Relaxed surfaces of PdTe2Rb2Cs2Cl2 (Cmmm)

Miller indices refer to the conventional cell with roughly a = 8.2 Å, b = 19.6 Å, c = 4.0 Å. A slab's termination, or an adsorbate's site, needn't be the most stable one. Unless it was free, the lattice is the bulk crystal's, which may come from another functional.

A (221) slab (8 Cl, 8 Cs, 4 Pd, 8 Rb and 8 Te atoms), relaxed in r2SCAN+rVV10:
36
Lattice="10.4496 0 0 3.2552 11.1967 0 0 0 25.9879" pbc="T T F"
Cs 10.118 8.81 8.086
Te 9.745 0.26 8.443
Rb 2.869 0.602 8.357
Cl 4.94 3.029 8.725
Cl 6.87 8.514 8.696
Cs 3.585 7.638 9.133
Rb 7.257 5.152 9.183
Te 10.893 5.224 9.228
Pd 10.202 2.692 9.262
Cs 6.825 1.05 10.692
Rb 3.028 3.613 11.236
Cl 3.611 0.404 11.53
Te 9.714 3.466 11.643
Cl 5.191 6.07 11.59
Pd 10.364 6.007 11.741
Te 11.126 8.554 11.722
Rb 7.424 8.413 11.98
Cs 3.625 10.951 12.051
Cs 6.825 4.217 13.937
Rb 3.025 6.755 14.008
Pd 10.535 9.161 14.247
Te 7.93 0.505 14.345
Te 9.774 6.614 14.266
Cl 5.259 9.098 14.398
Cl 3.583 3.567 14.457
Rb 4.167 0.358 14.752
Cs 10.819 2.921 15.296
Pd 7.442 1.279 16.726
Te 10.006 9.944 16.76
Rb 3.193 10.016 16.805
Cs 6.864 7.53 16.855
Cl 2.254 0.942 17.263
Cl 3.58 6.654 17.292
Te 7.899 3.711 17.544
Rb 4.326 3.37 17.631
Cs 10.781 6.358 17.902

A (110) slab (8 Cl, 8 Cs, 4 Pd, 8 Rb and 8 Te atoms), relaxed in r2SCAN+rVV10 with the first 14 atoms held:
36
Lattice="8.2422 0 0 0 10.4496 0 0 0 31.537" pbc="T T F"
Rb 2.061 0.232 13.278
Rb 6.182 0.232 13.278
Te 2.061 3.927 13.542
Te 6.182 3.927 13.542
Cs 0 6.843 14.926
Cs 4.121 6.843 14.926
Cl 0 10.108 15.769
Cl 4.121 10.108 15.769
Cs 0 2.922 16.611
Cs 4.121 2.922 16.611
Te 2.061 5.839 17.995
Te 6.182 5.839 17.995
Rb 2.061 9.533 18.259
Rb 6.182 9.533 18.259
Cl 0 7.252 8.311
Cs 4.121 10.408 9.046
Cs 0 10.331 9.184
Te 2.073 2.601 10.428
Te 6.17 2.601 10.428
Rb 1.937 6.197 10.616
Rb 6.305 6.197 10.616
Cl 4.121 8.451 11.718
Pd 0 3.212 12.003
Pd 4.121 3.229 12.007
Cl 0 8.498 12.014
Cl 4.121 1.267 19.523
Pd 0 6.536 19.53
Pd 4.121 6.554 19.534
Cl 0 1.314 19.819
Rb 2.184 3.568 20.921
Rb 6.058 3.568 20.921
Te 2.049 7.165 21.109
Te 6.194 7.165 21.109
Cs 4.121 9.884 22.353
Cs 0 9.807 22.491
Cl 4.121 2.513 23.226

A (010) slab (4 Cl, 4 Cs, 2 Pd, 4 Rb and 4 Te atoms), relaxed in r2SCAN+rVV10 with the first 10 atoms held:
18
Lattice="4.1211 0 0 0 8.248 0 0 0 34.4263" pbc="T T F"
Cs 0 0 12.367
Te 2.061 2.423 14.501
Pd 0 4.124 14.501
Te 2.061 5.825 14.501
Cs 0 0 16.635
Rb 2.061 4.124 17.791
Cl 0 2.062 19.302
Cl 0 6.186 19.302
Rb 2.061 0 20.812
Cs 0 4.124 21.969
Rb 2.061 0 8.468
Cl 0 2.029 9.656
Cl 0 6.219 9.656
Rb 2.061 4.124 11.106
Pd 0 0 24.136
Te 2.061 1.695 24.123
Te 2.061 6.553 24.123
Cs 0 4.124 26.059

A (131) slab (16 Cl, 16 Cs, 8 Pd, 16 Rb and 16 Te atoms), relaxed in r2SCAN+rVV10:
72
Lattice="11.2328 0 0 3.0325 18.1895 0 0 0 29.1583" pbc="T T F"
Cl 2.816 15.143 8.04
Cs 11.808 17.907 8.65
Te 6.76 4.064 8.816
Cs 9.934 9.521 8.908
Te 8.526 12.997 8.865
Cs 4.843 12.542 9.253
Rb 3.347 7.87 9.597
Cl 1.881 10.705 9.594
Cl 0.283 1.688 9.709
Rb 4.705 16.954 9.706
Rb 10.104 4.514 9.83
Rb 11.89 13.735 9.826
Pd 6.59 6.32 10.021
Cs 3.458 2.91 10.092
Pd 8.163 15.238 10.056
Te 8.145 17.771 10.702
Te 6.549 8.847 10.79
Cl 11.629 7.184 10.886
Cl 13.023 16.549 11.459
Te 5.276 5.984 12.165
Te 6.782 15.138 12.179
Cs 7.039 2.423 12.284
Cs 8.456 11.695 12.418
Rb 12.883 9.93 12.761
Rb 8.818 6.929 12.95
Rb 11.297 0.9 12.955
Cl 9.997 3.902 13.009
Cl 11.564 12.961 12.956
Pd 6.731 17.614 13.011
Pd 5.163 8.446 13.066
Rb 10.304 16.04 13.099
Cs 1.747 5.341 13.444
Cs 3.332 14.341 13.413
Te 3.573 1.949 13.868
Te 5.02 10.962 13.915
Cl 10.119 9.463 14.437
Cl 8.456 0.517 14.721
Te 5.354 17.208 15.243
Te 3.769 8.031 15.29
Cs 5.595 4.64 15.714
Cs 7.043 13.828 15.745
Pd 2.179 1.534 16.092
Cl 8.578 6.079 16.149
Pd 3.643 10.556 16.148
Rb 11.303 12.13 16.059
Rb 9.756 3.051 16.209
Rb 7.278 9.08 16.204
Cl 10.043 15.209 16.202
Rb 5.692 0.05 16.397
Cs 13.152 16.475 16.74
Cs 11.536 7.557 16.874
Te 2.066 3.996 16.993
Te 3.593 13.032 16.979
Cl 8.585 11.621 17.7
Cl 6.946 2.796 18.272
Te 0.793 1.133 18.368
Te 2.23 10.399 18.456
Pd 0.752 3.66 19.137
Cs 3.884 7.07 19.067
Pd 2.211 12.932 19.102
Rb 8.471 5.466 19.328
Rb 9.717 14.435 19.333
Cl 7.059 8.293 19.449
Rb 5.669 11.216 19.452
Rb 3.995 2.111 19.561
Cl 8.494 17.465 19.564
Cs 5.532 15.628 19.905
Cs 8.64 0.459 20.25
Te 11.815 5.917 20.342
Te 13.081 15.173 20.293
Cs 9.8 10.263 20.508
Cl 7.558 13.027 21.118

A (130) slab (12 Cl, 12 Cs, 6 Pd, 12 Rb and 12 Te atoms), relaxed in r2SCAN+rVV10:
54
Lattice="4.1211 0 0 0 31.3211 0 0 0 31.6922" pbc="T T F"
Cl 0 23.878 8.226
Rb 2.061 21.379 8.362
Rb 2.061 26.238 8.501
Te 2.061 2.659 9.846
Te 2.061 18.157 9.763
Cs 0 14.93 9.987
Cs 0 31.091 9.995
Cl 0 27.403 10.573
Cl 0 11.799 10.836
Pd 0 19.511 10.824
Pd 0 3.926 10.951
Cs 0 8.504 11.489
Cs 0 24.031 11.732
Te 2.061 5.299 11.938
Te 2.061 20.869 11.869
Rb 2.061 12.395 13.25
Rb 2.061 28.102 13.187
Cl 0 15.016 13.26
Cl 0 30.583 13.285
Rb 2.061 1.991 13.403
Rb 2.061 17.488 13.426
Te 2.061 9.078 14.769
Te 2.061 24.717 14.81
Cs 0 5.894 15.012
Cs 0 21.45 15.057
Pd 0 10.404 15.846
Cl 0 18.251 15.808
Pd 0 26.064 15.846
Cl 0 2.556 15.884
Cs 0 30.678 16.635
Cs 0 14.913 16.68
Te 2.061 11.73 16.923
Te 2.061 27.411 16.882
Rb 2.061 3.32 18.266
Rb 2.061 18.816 18.289
Cl 0 5.791 18.432
Rb 2.061 8.413 18.442
Cl 0 21.545 18.408
Rb 2.061 24.026 18.505
Te 2.061 15.508 19.754
Te 2.061 31.259 19.824
Cs 0 28.097 19.96
Cs 0 12.303 20.204
Pd 0 16.881 20.741
Pd 0 1.296 20.868
Cl 0 9.008 20.856
Cl 0 24.725 21.119
Cs 0 5.877 21.705
Cs 0 21.037 21.697
Te 2.061 18.148 21.846
Te 2.061 2.651 21.93
Rb 2.061 25.89 23.192
Rb 2.061 30.749 23.33
Cl 0 28.25 23.467

A (201) slab (8 Cl, 8 Cs, 4 Pd, 8 Rb and 8 Te atoms), relaxed in r2SCAN+rVV10 with the first 18 atoms held:
36
Lattice="11.2328 0 0 5.1808 9.9667 0 0 0 26.8377" pbc="T T F"
Te 9.59 2.706 11.105
Cs 1.826 1.104 11.36
Pd 8.209 4.98 11.36
Cs 14.592 8.856 11.36
Te 6.828 7.253 11.615
Cl 4.863 1.241 12.818
Rb 4.641 4.517 12.818
Cl 13.069 6.225 12.818
Rb 10.265 7.933 12.818
Te 8.078 5.196 14.02
Cs 7.899 1.379 14.275
Cs 11.547 3.594 14.275
Pd 6.697 7.47 14.275
Te 5.316 9.743 14.53
Rb 3.573 0.456 15.733
Cl 3.351 3.731 15.733
Rb 14.362 7.007 15.733
Cl 11.557 8.715 15.733
Te 11.112 0.199 8.235
Cs 4.987 6.269 8.353
Cs 8.551 8.434 8.353
Pd 9.783 2.388 8.624
Te 8.41 4.649 8.677
Rb 6.252 1.887 9.854
Cl 3.501 3.725 9.851
Rb 11.856 5.29 9.854
Cl 11.494 8.578 9.851
Te 6.44 7.894 16.927
Pd 11.132 0.166 17.002
Cs 6.264 4.071 17.385
Cs 9.912 6.286 17.385
Te 9.814 2.337 17.55
Cl 4.82 1.344 18.602
Rb 2.042 3.081 18.647
Cl 12.998 6.31 18.602
Rb 12.738 9.576 18.647
